Relaxed structures from a DFT study of an adlayer of CO on Ni/Si-terminated NiSi(111)

They can include metastable forms and reference structures, such as a clean host or a free molecule. Learned potentials proposed many of the starting structures, and made any amorphous part.

A slab (C13Ni42O13Si48), relaxed in rev-vdW-DF2 with the first 51 atoms held:
116
Lattice="12.2077 0 0 -3.6401 9.4845 0 0 0 25" pbc="T T F"
Si 10.925 0.632 6
Si 5.643 3.794 6
Si 0.36 6.955 6
Ni 10.224 2.833 6.214
Ni 4.942 5.995 6.214
Ni -0.341 9.156 6.214
Si 5.426 0.475 6.349
Si 0.144 3.637 6.349
Si 7.069 6.798 6.349
Si 1.746 1.488 6.425
Si 8.671 4.65 6.425
Si 3.389 7.811 6.425
Ni 3.874 2.291 6.56
Ni -1.409 5.453 6.56
Ni 5.516 8.614 6.56
Si 8.455 1.331 6.774
Si 3.172 4.492 6.774
Si -2.11 7.654 6.774
Ni 6.365 2.25 7.511
Ni 1.083 5.412 7.511
Ni 8.008 8.573 7.511
Ni -0.119 1.743 7.78
Ni 6.806 4.905 7.78
Ni 1.523 8.066 7.78
Si 9.998 2.662 8.517
Si 4.716 5.824 8.517
Si -0.567 8.985 8.517
Ni 2.372 1.702 8.731
Ni 9.297 4.863 8.731
Ni 4.015 8.025 8.731
Si 6.102 0.357 8.942
Si 4.499 2.505 8.866
Si 0.82 3.518 8.942
Si -0.783 5.667 8.866
Si 7.745 6.68 8.942
Si 6.142 8.828 8.866
Ni 8.229 1.16 9.077
Ni 2.947 4.321 9.077
Ni -2.336 7.483 9.077
Si 0.603 0.2 9.291
Si 7.528 3.361 9.291
Si 2.246 6.522 9.291
Ni 10.721 1.119 10.028
Ni 5.438 4.28 10.028
Ni 0.156 7.441 10.028
Ni 4.236 0.612 10.296
Ni -1.046 3.773 10.296
Ni 5.879 6.934 10.296
Si 2.147 1.531 11.033
Si 9.072 4.692 11.033
Si 3.789 7.854 11.033
Ni 8.341 6.86 11.225
Ni 6.718 0.569 11.277
Ni 1.402 3.743 11.292
Si 3.551 4.541 11.322
Si 8.864 1.342 11.362
Si 5.227 2.391 11.43
Si -1.739 7.678 11.363
Si -0.127 5.549 11.534
Si 6.897 8.694 11.482
Ni 0.405 0.025 11.64
Ni 7.32 3.163 11.629
Ni 2.001 6.334 11.622
Si 6.601 5.384 11.826
Si 1.324 8.555 11.832
Si -0.315 2.234 11.85
Ni 9.782 3.123 12.534
Ni 4.487 6.29 12.514
Ni -0.793 9.451 12.536
Ni 3.333 2.625 12.614
Ni 4.994 8.878 12.665
Ni -2.051 5.812 12.835
Si 6.636 0.301 13.629
Si 1.345 3.467 13.685
Si 9.539 1.214 13.817
Si 4.178 4.4 13.77
Ni 5.762 2.625 13.927
Si 7.952 3.718 13.866
Si 8.222 6.587 13.862
Si 2.659 6.883 13.872
Si -1.04 7.569 13.866
Si 1.059 0.469 14.006
Ni 0.435 5.793 14.035
Ni 7.337 8.872 14.086
Si 3.872 1.182 14.183
Ni -0.539 2.13 14.221
Ni 6.248 5.261 14.202
Ni 1.084 8.525 14.198
Si -1.494 4.26 14.335
Si 5.462 7.429 14.278
C 7.984 0.925 15
C 2.682 4.27 15.03
C -2.031 8.478 15.273
C 9.182 3.849 15.526
C 3.929 7.3 15.49
C 2.584 1.373 15.552
C 5.641 2.425 15.718
C 0.289 5.736 15.835
C 8.453 6.354 15.755
C 7.143 8.929 15.874
C -0.518 2.279 16.025
C 5.959 5.247 15.986
C 1.077 8.664 16.002
O 7.971 0.764 16.194
O 2.695 4.273 16.234
O -2.056 8.39 16.469
O 3.648 7.365 16.638
O 2.343 1.585 16.679
O 8.946 3.566 16.656
O 5.559 2.297 16.855
O 8.521 6.35 16.901
O 0.176 5.747 16.978
O 7.059 8.934 17.019
O 5.778 5.258 17.118
O 1.033 8.797 17.138
O -0.483 2.419 17.161

A slab (C14Ni42O14Si48), relaxed in rev-vdW-DF2 with the first 51 atoms held:
118
Lattice="12.2077 0 0 -3.6401 9.4845 0 0 0 25" pbc="T T F"
Si 10.925 0.632 6
Si 5.643 3.794 6
Si 0.36 6.955 6
Ni 10.224 2.833 6.214
Ni 4.942 5.995 6.214
Ni -0.341 9.156 6.214
Si 5.426 0.475 6.349
Si 0.144 3.637 6.349
Si 7.069 6.798 6.349
Si 1.746 1.488 6.425
Si 8.671 4.65 6.425
Si 3.389 7.811 6.425
Ni 3.874 2.291 6.56
Ni -1.409 5.453 6.56
Ni 5.516 8.614 6.56
Si 8.455 1.331 6.774
Si 3.172 4.492 6.774
Si -2.11 7.654 6.774
Ni 6.365 2.25 7.511
Ni 1.083 5.412 7.511
Ni 8.008 8.573 7.511
Ni -0.119 1.743 7.78
Ni 6.806 4.905 7.78
Ni 1.523 8.066 7.78
Si 9.998 2.662 8.517
Si 4.716 5.824 8.517
Si -0.567 8.985 8.517
Ni 2.372 1.702 8.731
Ni 9.297 4.863 8.731
Ni 4.015 8.025 8.731
Si 6.102 0.357 8.942
Si 4.499 2.505 8.866
Si 0.82 3.518 8.942
Si -0.783 5.667 8.866
Si 7.745 6.68 8.942
Si 6.142 8.828 8.866
Ni 8.229 1.16 9.077
Ni 2.947 4.321 9.077
Ni -2.336 7.483 9.077
Si 0.603 0.2 9.291
Si 7.528 3.361 9.291
Si 2.246 6.522 9.291
Ni 10.721 1.119 10.028
Ni 5.438 4.28 10.028
Ni 0.156 7.441 10.028
Ni 4.236 0.612 10.296
Ni -1.046 3.773 10.296
Ni 5.879 6.934 10.296
Si 2.147 1.531 11.033
Si 9.072 4.692 11.033
Si 3.789 7.854 11.033
Ni 8.362 6.864 11.225
Ni 6.691 0.577 11.294
Si 8.84 1.36 11.32
Ni 1.39 3.716 11.279
Si 3.534 4.526 11.341
Si -1.704 7.661 11.381
Si 6.892 8.697 11.431
Si 5.179 2.396 11.469
Ni 7.295 3.166 11.625
Si -0.094 5.533 11.553
Ni 2.019 6.338 11.638
Ni -3.229 9.476 11.618
Si -0.307 2.219 11.84
Si 6.596 5.388 11.818
Si 1.323 8.553 11.859
Ni 9.784 3.118 12.496
Ni 4.469 6.277 12.517
Ni -0.767 9.451 12.544
Ni 4.99 8.906 12.6
Ni 3.278 2.646 12.717
Ni -2.011 5.796 12.827
Si 6.644 0.29 13.675
Si 9.487 1.195 13.737
Si 7.969 3.751 13.823
Si 4.21 4.362 13.817
Si 8.277 6.585 13.819
Si 0.983 0.457 13.865
Ni 5.794 2.629 13.902
Si 1.327 3.338 13.88
Si -1.03 7.569 13.93
Ni 7.358 8.842 13.947
Si 2.632 6.773 13.981
Ni 0.372 5.678 14.089
Ni -0.665 2.01 14.183
Ni 6.3 5.315 14.181
Si 5.45 7.459 14.182
Ni 1.104 8.527 14.233
Si 3.817 1.196 14.308
Si -1.449 4.188 14.311
C 8.01 0.982 15.003
C 3.161 5.248 15.213
C -2.001 8.696 15.26
C 9.181 3.873 15.48
C 4.154 7.608 15.546
C 5.833 2.55 15.701
C 8.741 6.421 15.67
C 7.121 8.703 15.728
C 1.793 2.87 15.757
C 0.204 5.733 15.888
C 2.977 1.794 15.963
C 11.29 1.959 15.984
C 6.169 5.402 15.982
C 1.141 8.594 16.04
O 8.076 0.916 16.203
O 3.139 5.145 16.406
O -2.023 8.744 16.457
O 8.898 3.665 16.615
O 1.231 3.278 16.737
O 3.923 7.781 16.68
O 5.876 2.511 16.846
O 9.011 6.426 16.785
O 7.008 8.562 16.864
O 0.017 5.877 17.01
O 3.237 1.474 17.092
O 11.083 1.899 17.106
O 6.094 5.491 17.122
O 1.211 8.618 17.179

A slab (C14Ni42O14Si48), relaxed in rev-vdW-DF2 with the first 51 atoms held:
118
Lattice="12.2077 0 0 -3.6401 9.4845 0 0 0 25" pbc="T T F"
Si 10.925 0.632 6
Si 5.643 3.794 6
Si 0.36 6.955 6
Ni 10.224 2.833 6.214
Ni 4.942 5.995 6.214
Ni -0.341 9.156 6.214
Si 5.426 0.475 6.349
Si 0.144 3.637 6.349
Si 7.069 6.798 6.349
Si 1.746 1.488 6.425
Si 8.671 4.65 6.425
Si 3.389 7.811 6.425
Ni 3.874 2.291 6.56
Ni -1.409 5.453 6.56
Ni 5.516 8.614 6.56
Si 8.455 1.331 6.774
Si 3.172 4.492 6.774
Si -2.11 7.654 6.774
Ni 6.365 2.25 7.511
Ni 1.083 5.412 7.511
Ni 8.008 8.573 7.511
Ni -0.119 1.743 7.78
Ni 6.806 4.905 7.78
Ni 1.523 8.066 7.78
Si 9.998 2.662 8.517
Si 4.716 5.824 8.517
Si -0.567 8.985 8.517
Ni 2.372 1.702 8.731
Ni 9.297 4.863 8.731
Ni 4.015 8.025 8.731
Si 6.102 0.357 8.942
Si 4.499 2.505 8.866
Si 0.82 3.518 8.942
Si -0.783 5.667 8.866
Si 7.745 6.68 8.942
Si 6.142 8.828 8.866
Ni 8.229 1.16 9.077
Ni 2.947 4.321 9.077
Ni -2.336 7.483 9.077
Si 0.603 0.2 9.291
Si 7.528 3.361 9.291
Si 2.246 6.522 9.291
Ni 10.721 1.119 10.028
Ni 5.438 4.28 10.028
Ni 0.156 7.441 10.028
Ni 4.236 0.612 10.296
Ni -1.046 3.773 10.296
Ni 5.879 6.934 10.296
Si 2.147 1.531 11.033
Si 9.072 4.692 11.033
Si 3.789 7.854 11.033
Ni 1.411 3.733 11.244
Ni 8.331 6.883 11.231
Ni 6.681 0.582 11.25
Si -1.725 7.695 11.342
Si 8.828 1.34 11.361
Si 3.562 4.585 11.352
Si 6.861 8.719 11.439
Si 5.131 2.415 11.519
Si -0.071 5.548 11.509
Ni 0.421 0.038 11.566
Ni 2.037 6.348 11.556
Ni 7.282 3.164 11.675
Si -0.327 2.24 11.836
Si 1.327 8.549 11.815
Si 6.524 5.377 11.855
Ni -0.779 9.481 12.513
Ni 9.719 3.083 12.615
Ni -1.976 5.799 12.721
Ni 4.929 8.839 12.686
Ni 3.201 2.761 12.825
Ni 4.411 6.319 12.751
Si 8.175 6.535 13.526
Si 6.465 0.405 13.55
Si 9.657 1.01 13.736
Ni 7.736 8.786 13.671
Si 1.281 3.627 13.814
Si -1.152 7.623 13.835
Si 1.106 0.612 13.894
Ni 5.635 2.597 13.945
Si 2.51 6.598 14.008
Si 7.997 3.603 14.056
Si 4.084 4.446 14.079
Si 3.81 1.146 14.232
Ni -0.638 2.064 14.229
Si -1.409 4.257 14.243
Ni 6.355 5.205 14.229
Ni 0.301 5.833 14.17
Si 5.903 7.474 14.212
Ni 1.051 8.47 14.164
C 8.077 0.299 14.503
C -2.718 8.154 14.929
C 2.387 0.994 15.528
C 8.208 2.488 15.6
C 9.537 4.657 15.588
C 5.652 2.243 15.703
C 1.321 3.585 15.728
O 4.462 9.194 15.768
C 3.897 4.238 15.921
C -0.063 6.025 15.93
C 2.88 6.677 15.85
C 1.015 8.709 15.946
C 11.371 1.721 15.987
C 6.472 5.201 16.031
C 5.399 8.147 15.95
O -2.926 8.011 16.111
O 2.165 0.967 16.693
O 8.421 2.25 16.713
O 9.328 5.071 16.666
O 5.635 1.972 16.824
O 1.195 3.636 16.872
O 2.934 6.73 17.002
O 11.249 1.449 17.092
O 3.853 4.147 17.073
O -0.212 6.138 17.063
O 5.723 7.826 17.057
O 0.998 8.851 17.084
O 6.579 5.044 17.16

A slab (C14Ni42O14Si48), relaxed in rev-vdW-DF2 with the first 51 atoms held:
118
Lattice="12.2077 0 0 -3.6401 9.4845 0 0 0 25" pbc="T T F"
Si 10.925 0.632 6
Si 5.643 3.794 6
Si 0.36 6.955 6
Ni 10.224 2.833 6.214
Ni 4.942 5.995 6.214
Ni -0.341 9.156 6.214
Si 5.426 0.475 6.349
Si 0.144 3.637 6.349
Si 7.069 6.798 6.349
Si 1.746 1.488 6.425
Si 8.671 4.65 6.425
Si 3.389 7.811 6.425
Ni 3.874 2.291 6.56
Ni -1.409 5.453 6.56
Ni 5.516 8.614 6.56
Si 8.455 1.331 6.774
Si 3.172 4.492 6.774
Si -2.11 7.654 6.774
Ni 6.365 2.25 7.511
Ni 1.083 5.412 7.511
Ni 8.008 8.573 7.511
Ni -0.119 1.743 7.78
Ni 6.806 4.905 7.78
Ni 1.523 8.066 7.78
Si 9.998 2.662 8.517
Si 4.716 5.824 8.517
Si -0.567 8.985 8.517
Ni 2.372 1.702 8.731
Ni 9.297 4.863 8.731
Ni 4.015 8.025 8.731
Si 6.102 0.357 8.942
Si 4.499 2.505 8.866
Si 0.82 3.518 8.942
Si -0.783 5.667 8.866
Si 7.745 6.68 8.942
Si 6.142 8.828 8.866
Ni 8.229 1.16 9.077
Ni 2.947 4.321 9.077
Ni -2.336 7.483 9.077
Si 0.603 0.2 9.291
Si 7.528 3.361 9.291
Si 2.246 6.522 9.291
Ni 10.721 1.119 10.028
Ni 5.438 4.28 10.028
Ni 0.156 7.441 10.028
Ni 4.236 0.612 10.296
Ni -1.046 3.773 10.296
Ni 5.879 6.934 10.296
Si 2.147 1.531 11.033
Si 9.072 4.692 11.033
Si 3.789 7.854 11.033
Ni 6.666 0.555 11.245
Ni 1.446 3.719 11.185
Si 3.565 4.595 11.335
Ni 8.322 6.885 11.327
Si 8.813 1.24 11.416
Si -1.739 7.709 11.35
Si 5.161 2.392 11.49
Ni 7.337 3.137 11.52
Si -0.009 5.52 11.494
Ni 2.06 6.353 11.506
Si 6.79 8.696 11.495
Ni 0.35 0.034 11.59
Si -0.281 2.28 11.889
Si 6.602 5.342 11.864
Si 1.283 8.518 11.899
Ni 9.761 3.015 12.458
Ni -1.92 5.752 12.626
Ni 4.517 6.335 12.56
Ni -0.9 9.458 12.572
Ni 3.242 2.745 12.77
Ni 4.91 8.902 12.977
Si 6.169 0.608 13.47
Si 8.302 6.457 13.695
Si 0.696 0.668 13.838
Si 7.686 3.183 13.841
Si 4.228 4.453 13.823
Ni 7.49 8.765 13.801
Si 9.829 1.169 13.925
Si 1.436 3.644 13.895
Si -1.101 7.465 13.868
Ni 6.474 5.108 14.201
Ni 0.828 8.619 14.226
Ni -0.597 2.645 14.283
Ni 5.385 2.602 14.338
Si 9.962 4.356 14.295
Si 3.47 1.22 14.374
C 3.502 6.028 14.443
Si 5.538 7.243 14.442
Ni -0.12 5.306 14.484
Si 1.725 6.57 14.458
C 3.851 9.255 14.575
C -2.672 7.48 15.082
C 8.64 2.063 15.233
O 4.255 6.662 15.445
C 1.916 0.956 15.502
C 6.783 8.382 15.518
C 2.13 3.717 15.769
O 3.876 9.142 15.767
C 9.274 4.721 15.961
C 6.379 5.222 15.995
C 0.709 8.932 15.975
C -0.726 2.421 16.073
C 5.414 2.409 16.121
C -0.364 5.516 16.235
O -2.726 7.591 16.271
O 8.463 2.027 16.416
C 2.118 6.683 16.491
O 1.622 0.825 16.648
O 6.923 8.582 16.672
O 2.331 3.689 16.902
O 8.988 4.739 17.076
O 6.277 5.287 17.136
O 0.605 9.061 17.117
O -0.831 2.366 17.212
O 5.454 2.317 17.263
O -0.439 5.586 17.383
O 2.339 6.716 17.604

A slab (C14Ni42O14Si48), relaxed in rev-vdW-DF2 with the first 51 atoms held:
118
Lattice="12.2077 0 0 -3.6401 9.4845 0 0 0 25" pbc="T T F"
Si 10.925 0.632 6
Si 5.643 3.794 6
Si 0.36 6.955 6
Ni 10.224 2.833 6.214
Ni 4.942 5.995 6.214
Ni -0.341 9.156 6.214
Si 5.426 0.475 6.349
Si 0.144 3.637 6.349
Si 7.069 6.798 6.349
Si 1.746 1.488 6.425
Si 8.671 4.65 6.425
Si 3.389 7.811 6.425
Ni 3.874 2.291 6.56
Ni -1.409 5.453 6.56
Ni 5.516 8.614 6.56
Si 8.455 1.331 6.774
Si 3.172 4.492 6.774
Si -2.11 7.654 6.774
Ni 6.365 2.25 7.511
Ni 1.083 5.412 7.511
Ni 8.008 8.573 7.511
Ni -0.119 1.743 7.78
Ni 6.806 4.905 7.78
Ni 1.523 8.066 7.78
Si 9.998 2.662 8.517
Si 4.716 5.824 8.517
Si -0.567 8.985 8.517
Ni 2.372 1.702 8.731
Ni 9.297 4.863 8.731
Ni 4.015 8.025 8.731
Si 6.102 0.357 8.942
Si 4.499 2.505 8.866
Si 0.82 3.518 8.942
Si -0.783 5.667 8.866
Si 7.745 6.68 8.942
Si 6.142 8.828 8.866
Ni 8.229 1.16 9.077
Ni 2.947 4.321 9.077
Ni -2.336 7.483 9.077
Si 0.603 0.2 9.291
Si 7.528 3.361 9.291
Si 2.246 6.522 9.291
Ni 10.721 1.119 10.028
Ni 5.438 4.28 10.028
Ni 0.156 7.441 10.028
Ni 4.236 0.612 10.296
Ni -1.046 3.773 10.296
Ni 5.879 6.934 10.296
Si 2.147 1.531 11.033
Si 9.072 4.692 11.033
Si 3.789 7.854 11.033
Ni 6.705 0.559 11.247
Ni 1.404 3.71 11.257
Si 3.547 4.563 11.336
Ni 8.32 6.893 11.297
Si -1.725 7.674 11.335
Si 8.843 1.31 11.435
Si 6.816 8.724 11.389
Ni 0.409 0.024 11.535
Si 5.145 2.403 11.525
Si -0.053 5.543 11.481
Ni 7.297 3.141 11.644
Ni 2.039 6.371 11.598
Si 1.298 8.55 11.826
Si -0.381 2.207 11.864
Si 6.578 5.359 11.866
Ni 9.726 3.113 12.495
Ni -0.833 9.47 12.51
Ni 4.469 6.282 12.646
Ni -1.949 5.779 12.659
Ni 3.214 2.735 12.828
Ni 4.973 8.856 12.775
Si 6.301 0.414 13.504
Ni 7.577 8.894 13.52
Si 8.267 6.59 13.667
Si 0.992 0.55 13.841
Si 1.268 3.548 13.792
Si -1.175 7.585 13.831
Si 2.515 6.547 13.941
Ni 5.597 2.574 13.991
Si 7.957 3.397 13.971
Si 4.084 4.471 14.063
Ni 0.312 5.759 14.1
Ni 0.896 8.459 14.137
Ni -0.732 2.019 14.214
Si -1.489 4.2 14.18
Ni 6.43 5.141 14.231
Si 5.944 7.379 14.213
Si 3.699 1.129 14.281
C 4.038 9.283 14.539
Si 9.433 0.604 14.655
C -2.736 7.53 15.029
C 2.196 0.852 15.508
C 8.511 2.167 15.473
C 3.126 7.303 15.639
C 1.453 3.509 15.687
C 9.727 4.562 15.721
O 3.736 8.549 15.701
C 5.657 2.221 15.752
C 6.239 8.543 15.819
C 4.007 4.388 15.946
C 0.099 5.918 15.887
C 0.86 8.666 15.931
C 11.385 1.865 16.011
C 6.594 5.255 16.03
O -2.82 7.576 16.229
O 1.942 0.743 16.661
O 8.358 2.274 16.655
O 2.935 6.714 16.68
O 1.414 3.534 16.837
O 9.486 4.801 16.826
O 5.686 1.933 16.865
O 6.711 8.366 16.898
O -0.043 5.99 17.023
O 4.015 4.24 17.086
O 0.79 8.817 17.065
O 11.305 1.787 17.153
O 6.734 5.351 17.162

A slab (C14Ni42O14Si48), relaxed in rev-vdW-DF2 with the first 51 atoms held:
118
Lattice="12.2077 0 0 -3.6401 9.4845 0 0 0 25" pbc="T T F"
Si 10.925 0.632 6
Si 5.643 3.794 6
Si 0.36 6.955 6
Ni 10.224 2.833 6.214
Ni 4.942 5.995 6.214
Ni -0.341 9.156 6.214
Si 5.426 0.475 6.349
Si 0.144 3.637 6.349
Si 7.069 6.798 6.349
Si 1.746 1.488 6.425
Si 8.671 4.65 6.425
Si 3.389 7.811 6.425
Ni 3.874 2.291 6.56
Ni -1.409 5.453 6.56
Ni 5.516 8.614 6.56
Si 8.455 1.331 6.774
Si 3.172 4.492 6.774
Si -2.11 7.654 6.774
Ni 6.365 2.25 7.511
Ni 1.083 5.412 7.511
Ni 8.008 8.573 7.511
Ni -0.119 1.743 7.78
Ni 6.806 4.905 7.78
Ni 1.523 8.066 7.78
Si 9.998 2.662 8.517
Si 4.716 5.824 8.517
Si -0.567 8.985 8.517
Ni 2.372 1.702 8.731
Ni 9.297 4.863 8.731
Ni 4.015 8.025 8.731
Si 6.102 0.357 8.942
Si 4.499 2.505 8.866
Si 0.82 3.518 8.942
Si -0.783 5.667 8.866
Si 7.745 6.68 8.942
Si 6.142 8.828 8.866
Ni 8.229 1.16 9.077
Ni 2.947 4.321 9.077
Ni -2.336 7.483 9.077
Si 0.603 0.2 9.291
Si 7.528 3.361 9.291
Si 2.246 6.522 9.291
Ni 10.721 1.119 10.028
Ni 5.438 4.28 10.028
Ni 0.156 7.441 10.028
Ni 4.236 0.612 10.296
Ni -1.046 3.773 10.296
Ni 5.879 6.934 10.296
Si 2.147 1.531 11.033
Si 9.072 4.692 11.033
Si 3.789 7.854 11.033
Ni 6.706 0.565 11.251
Ni 1.363 3.717 11.306
Ni 8.341 6.878 11.26
Si 8.863 1.338 11.398
Si 3.562 4.503 11.417
Si -1.699 7.691 11.409
Si 6.818 8.711 11.39
Si 5.187 2.398 11.474
Si -0.134 5.551 11.511
Ni -3.247 9.457 11.534
Ni 7.36 3.156 11.561
Ni 2.023 6.295 11.609
Si -0.371 2.173 11.825
Si 6.598 5.357 11.824
Si 1.3 8.543 11.851
Ni 9.779 3.127 12.478
Ni 4.505 6.292 12.547
Ni -0.758 9.474 12.578
Ni 3.205 2.633 12.705
Ni -2.03 5.854 12.839
Ni 4.967 8.936 12.75
Si 6.603 0.212 13.54
Ni 6.106 2.452 13.644
Ni 7.427 8.82 13.576
Si 1.142 3.306 13.749
Si 0.879 0.385 13.773
Si 8.222 6.637 13.845
Si 2.577 6.727 13.818
Si 8.11 3.658 13.906
Ni 0.383 5.644 13.941
Si -1.035 7.594 13.962
Si 4.302 4.183 14.085
Ni -0.74 1.952 14.169
Si -1.43 4.165 14.212
Ni 6.362 5.123 14.164
Si 5.737 7.371 14.216
Ni 1.119 8.47 14.245
Si 9.378 0.865 14.379
Si 4.36 1.303 14.547
C 3.212 2.763 14.716
C 7.714 1.954 15.004
C 3.269 5.539 15.225
C -1.938 8.817 15.226
O 1.979 2.996 15.262
C 9.449 4.073 15.573
C 0.335 5.477 15.729
C 8.431 6.758 15.738
C -0.489 1.959 15.962
C 6.241 4.815 15.952
C 1.26 8.274 16.024
C 9.372 0.015 16.149
C 5.541 7.927 16.058
O 7.334 1.931 16.158
O 3.252 5.593 16.417
O -1.812 9.051 16.399
C 4.722 1.532 16.483
O 9.232 4.06 16.734
O 0.248 5.318 16.864
O 8.548 6.897 16.87
O 6.204 4.469 17.042
O -0.241 2.023 17.075
O 5.468 7.262 17.06
O 1.441 8.11 17.146
O 9.486 0.559 17.214
O 4.619 1.861 17.569
C 2.291 3.753 18.877
O 2.054 4.593 19.601

A slab (C16Ni42O16Si48), relaxed in rev-vdW-DF2 with the first 51 atoms held:
122
Lattice="12.2077 0 0 -3.6401 9.4845 0 0 0 25" pbc="T T F"
Si 10.925 0.632 6
Si 5.643 3.794 6
Si 0.36 6.955 6
Ni 10.224 2.833 6.214
Ni 4.942 5.995 6.214
Ni -0.341 9.156 6.214
Si 5.426 0.475 6.349
Si 0.144 3.637 6.349
Si 7.069 6.798 6.349
Si 1.746 1.488 6.425
Si 8.671 4.65 6.425
Si 3.389 7.811 6.425
Ni 3.874 2.291 6.56
Ni -1.409 5.453 6.56
Ni 5.516 8.614 6.56
Si 8.455 1.331 6.774
Si 3.172 4.492 6.774
Si -2.11 7.654 6.774
Ni 6.365 2.25 7.511
Ni 1.083 5.412 7.511
Ni 8.008 8.573 7.511
Ni -0.119 1.743 7.78
Ni 6.806 4.905 7.78
Ni 1.523 8.066 7.78
Si 9.998 2.662 8.517
Si 4.716 5.824 8.517
Si -0.567 8.985 8.517
Ni 2.372 1.702 8.731
Ni 9.297 4.863 8.731
Ni 4.015 8.025 8.731
Si 6.102 0.357 8.942
Si 4.499 2.505 8.866
Si 0.82 3.518 8.942
Si -0.783 5.667 8.866
Si 7.745 6.68 8.942
Si 6.142 8.828 8.866
Ni 8.229 1.16 9.077
Ni 2.947 4.321 9.077
Ni -2.336 7.483 9.077
Si 0.603 0.2 9.291
Si 7.528 3.361 9.291
Si 2.246 6.522 9.291
Ni 10.721 1.119 10.028
Ni 5.438 4.28 10.028
Ni 0.156 7.441 10.028
Ni 4.236 0.612 10.296
Ni -1.046 3.773 10.296
Ni 5.879 6.934 10.296
Si 2.147 1.531 11.033
Si 9.072 4.692 11.033
Si 3.789 7.854 11.033
Ni 1.407 3.699 11.214
Ni 6.696 0.57 11.278
Si 8.85 1.402 11.332
Si 3.552 4.501 11.345
Ni 8.317 6.905 11.282
Si -1.743 7.699 11.334
Si -0.056 5.534 11.434
Si 6.808 8.731 11.424
Si 5.172 2.389 11.512
Ni 7.296 3.167 11.598
Ni 2.031 6.32 11.602
Ni 0.358 0.042 11.67
Si 1.335 8.557 11.844
Si -0.381 2.255 11.901
Si 6.609 5.39 11.855
Ni 4.486 6.278 12.496
Ni -0.824 9.442 12.55
Ni -1.945 5.764 12.621
Ni 9.667 3.125 12.682
Ni 4.947 9.02 12.722
Ni 3.247 2.667 12.779
Si 8.294 6.412 13.716
Si -0.961 7.436 13.746
Si 6.65 0.371 13.765
Si 1.333 3.472 13.811
Si 2.622 6.77 13.842
Ni 7.354 8.61 13.764
Si 4.167 4.415 13.881
Ni 0.491 5.688 13.887
Si 0.92 0.154 13.963
Si 9.489 1.143 14.035
Ni 5.626 2.58 14.024
Si 7.816 3.294 14.071
Si 3.872 1.066 14.204
Ni -0.588 2.112 14.247
Ni 6.288 5.28 14.19
Ni 1.091 8.395 14.177
Si 5.257 7.472 14.295
Si 10.279 4.485 14.422
C 3.236 5.512 15.247
C -1.954 8.214 15.195
C 9.157 5.595 15.55
C 7.39 8.21 15.508
C 0.282 1.092 15.564
C 3.492 9.483 15.627
C -1.193 3.256 15.712
C 1.673 3.332 15.677
C 0.184 5.7 15.658
C 5.37 2.688 15.82
C 9.536 0.895 15.89
C 3.155 1.088 15.918
C 8.055 3.155 15.92
C 4.393 8.168 15.909
C 6.191 5.448 15.989
C 1.113 8.294 15.99
O 3.192 5.519 16.443
O -1.943 8.123 16.385
O 6.785 0.661 16.577
O 7.482 7.982 16.635
O 0.32 0.937 16.729
O 9.047 5.791 16.708
O 1.688 3.379 16.827
O 0.081 5.729 16.803
O 5.121 2.91 16.921
O -1.162 3.252 16.892
O 9.682 0.919 17.035
O 4.487 7.794 17.048
O 3.012 0.995 17.056
O 8.123 3.203 17.07
O 6.161 5.512 17.128
O 1.136 8.232 17.131
